Relaxed structures from a DFT study of HfCl4 adsorbed on Si(100)-(2×1), with one H on each dimer atom

They can include metastable forms and reference structures, such as a clean host or a free molecule. Learned potentials proposed many of the starting structures, and made any amorphous part.

A slab (Cl4H24HfSi56), relaxed in r2SCAN+rVV10 with the first 32 atoms held:
85
Lattice="10.8715 0 0 0 10.8715 0 0 0 31" pbc="T T F"
H 0.806 0.806 5.006
H 6.239 0.804 5
H 1.912 1.912 5.006
H 7.35 1.914 5
H 3.524 3.524 5.006
H 8.957 3.522 5
H 4.63 4.63 5.006
H 10.068 4.632 5
H 0.804 6.239 5
H 6.242 6.242 5.006
H 7.348 7.348 5.006
H 1.914 7.35 5
H 3.522 8.957 5
H 8.959 8.959 5.006
H 4.632 10.068 5
H 10.066 10.066 5.006
Si 0 0 5.928
Si 5.436 0 5.928
Si 2.718 2.718 5.928
Si 8.154 2.718 5.928
Si 0 5.436 5.928
Si 5.436 5.436 5.928
Si 2.718 8.154 5.928
Si 8.154 8.154 5.928
Si 4.077 1.359 7.287
Si 9.513 1.359 7.287
Si 1.359 4.077 7.287
Si 6.795 4.077 7.287
Si 4.077 6.795 7.287
Si 9.513 6.795 7.287
Si 1.359 9.513 7.287
Si 6.795 9.513 7.287
Si 8.131 0.024 8.643
Si 5.459 2.696 8.643
Si 10.849 2.74 8.644
Si 8.176 5.413 8.644
Si 2.696 5.462 8.643
Si 0.024 8.132 8.643
Si 5.411 8.176 8.645
Si 2.742 10.846 8.644
Si 1.358 1.355 9.916
Si 4.078 4.079 9.916
Si 6.791 6.794 9.92
Si 9.516 9.516 9.917
Si 6.793 1.359 10.082
Si 9.513 4.077 10.082
Si 1.364 6.801 10.085
Si 4.074 9.508 10.088
Si 2.718 2.717 11.223
Si 5.435 5.433 11.242
Si 8.154 8.156 11.227
Si 0.006 10.867 11.24
Si 5.429 0.001 11.481
Si 8.153 2.716 11.481
Si 0.006 5.44 11.476
Si 2.715 8.158 11.502
Si 9.587 1.282 12.72
Si 3.997 1.439 12.717
Si 1.436 4.001 12.711
Si 6.72 4.144 12.73
Si 4.137 6.703 12.741
Si 9.446 6.878 12.711
Si 6.876 9.45 12.72
Si 1.284 9.594 12.752
Si 2.206 0.533 13.949
Si 0.498 2.225 13.934
Si 7.681 5.924 13.935
Si 5.975 7.616 13.887
Si 8.661 10.371 13.949
Si 4.933 3.211 13.95
Si 3.222 4.901 13.954
Si 10.354 8.662 13.953
H 0.121 2.611 15.326
H 5.307 2.816 15.339
H 2.815 5.245 15.344
H 8.071 5.575 15.33
H 5.625 8.023 15.301
H 10.697 8.271 15.35
H 8.28 10.758 15.338
H 2.587 0.213 15.352
Cl 2.816 8.238 16.074
Cl 5.547 5.682 17.126
Hf 4.677 7.816 17.395
Cl 6.207 9.552 17.547
Cl 3.777 7.737 19.512

A slab (Cl4H24HfSi56), relaxed in r2SCAN+rVV10 with the first 32 atoms held:
85
Lattice="10.8715 0 0 0 10.8715 0 0 0 31" pbc="T T F"
H 0.806 0.806 5.006
H 6.239 0.804 5
H 1.912 1.912 5.006
H 7.35 1.914 5
H 3.524 3.524 5.006
H 8.957 3.522 5
H 4.63 4.63 5.006
H 10.068 4.632 5
H 0.804 6.239 5
H 6.242 6.242 5.006
H 7.348 7.348 5.006
H 1.914 7.35 5
H 3.522 8.957 5
H 8.959 8.959 5.006
H 4.632 10.068 5
H 10.066 10.066 5.006
Si 0 0 5.928
Si 5.436 0 5.928
Si 2.718 2.718 5.928
Si 8.154 2.718 5.928
Si 0 5.436 5.928
Si 5.436 5.436 5.928
Si 2.718 8.154 5.928
Si 8.154 8.154 5.928
Si 4.077 1.359 7.287
Si 9.513 1.359 7.287
Si 1.359 4.077 7.287
Si 6.795 4.077 7.287
Si 4.077 6.795 7.287
Si 9.513 6.795 7.287
Si 1.359 9.513 7.287
Si 6.795 9.513 7.287
Si 8.13 0.023 8.643
Si 5.458 2.692 8.643
Si 10.85 2.741 8.645
Si 8.177 5.415 8.643
Si 2.695 5.458 8.643
Si 0.023 8.13 8.643
Si 5.412 8.18 8.644
Si 2.743 10.85 8.645
Si 1.363 1.361 9.921
Si 4.076 4.075 9.916
Si 6.796 6.8 9.916
Si 9.509 9.51 9.917
Si 6.79 1.354 10.084
Si 9.513 4.077 10.083
Si 1.361 6.796 10.082
Si 4.08 9.518 10.088
Si 2.719 2.722 11.243
Si 5.436 5.437 11.222
Si 8.148 8.159 11.24
Si 0 10.87 11.228
Si 8.149 2.715 11.475
Si 0.001 5.439 11.481
Si 2.724 8.153 11.481
Si 5.439 10.869 11.501
Si 9.579 1.276 12.711
Si 4.017 1.452 12.742
Si 1.434 4.011 12.73
Si 6.718 4.154 12.71
Si 4.157 6.716 12.717
Si 9.438 6.873 12.72
Si 1.278 9.577 12.722
Si 6.87 9.432 12.752
Si 2.179 0.54 13.888
Si 0.472 2.231 13.935
Si 3.222 4.944 13.95
Si 7.656 5.93 13.934
Si 5.948 7.622 13.948
Si 4.934 3.254 13.954
Si 10.364 8.656 13.95
Si 8.67 10.364 13.954
H 2.528 0.137 15.303
H 0.081 2.579 15.33
H 5.343 2.907 15.343
H 2.849 5.342 15.338
H 8.032 5.543 15.326
H 10.745 8.268 15.339
H 5.566 7.943 15.351
H 8.325 10.756 15.35
Cl 5.321 10.776 16.104
Cl 2.62 2.52 17.092
Hf 3.457 0.379 17.405
Cl 1.89 9.552 17.58
Cl 4.344 0.484 19.526

A slab (Cl4H24HfSi56), relaxed in r2SCAN+rVV10 with the first 32 atoms held:
85
Lattice="10.8715 0 0 0 10.8715 0 0 0 31" pbc="T T F"
H 0.806 0.806 5.006
H 6.239 0.804 5
H 1.912 1.912 5.006
H 7.35 1.914 5
H 3.524 3.524 5.006
H 8.957 3.522 5
H 4.63 4.63 5.006
H 10.068 4.632 5
H 0.804 6.239 5
H 6.242 6.242 5.006
H 7.348 7.348 5.006
H 1.914 7.35 5
H 3.522 8.957 5
H 8.959 8.959 5.006
H 4.632 10.068 5
H 10.066 10.066 5.006
Si 0 0 5.928
Si 5.436 0 5.928
Si 2.718 2.718 5.928
Si 8.154 2.718 5.928
Si 0 5.436 5.928
Si 5.436 5.436 5.928
Si 2.718 8.154 5.928
Si 8.154 8.154 5.928
Si 4.077 1.359 7.287
Si 9.513 1.359 7.287
Si 1.359 4.077 7.287
Si 6.795 4.077 7.287
Si 4.077 6.795 7.287
Si 9.513 6.795 7.287
Si 1.359 9.513 7.287
Si 6.795 9.513 7.287
Si 8.129 0.025 8.643
Si 5.457 2.697 8.644
Si 10.849 2.742 8.643
Si 8.177 5.413 8.644
Si 2.695 5.458 8.646
Si 0.026 8.128 8.642
Si 5.412 8.177 8.643
Si 2.741 10.848 8.644
Si 1.36 1.36 9.917
Si 4.076 4.078 9.924
Si 6.794 6.795 9.917
Si 9.514 9.511 9.91
Si 6.792 1.362 10.083
Si 9.516 4.079 10.084
Si 1.361 6.793 10.087
Si 4.075 9.51 10.084
Si 2.718 2.715 11.24
Si 5.438 5.437 11.24
Si 8.158 8.153 11.226
Si 0 10.868 11.225
Si 8.155 2.721 11.48
Si 0 5.439 11.491
Si 2.715 8.155 11.49
Si 5.433 10.87 11.48
Si 9.588 1.28 12.71
Si 3.996 1.425 12.73
Si 1.424 3.991 12.736
Si 6.729 4.159 12.729
Si 4.162 6.731 12.736
Si 9.434 6.876 12.727
Si 6.874 9.438 12.709
Si 1.278 9.592 12.726
Si 4.957 3.198 13.943
Si 3.257 4.897 13.906
Si 10.357 8.67 13.944
Si 8.655 10.371 13.934
Si 2.204 0.502 13.956
Si 0.491 2.2 13.951
Si 7.651 5.95 13.956
Si 5.954 7.663 13.95
H 2.581 0.104 15.343
H 0.064 2.578 15.326
H 5.333 2.826 15.336
H 2.869 5.283 15.316
H 8.046 5.572 15.343
H 5.577 8.091 15.326
H 10.724 8.303 15.341
H 8.272 10.754 15.325
Cl 2.557 2.853 17.05
Cl 5.267 5.625 17.071
Cl 1.463 6.623 17.278
Hf 3.103 5.026 17.648
Cl 3.198 4.917 19.943
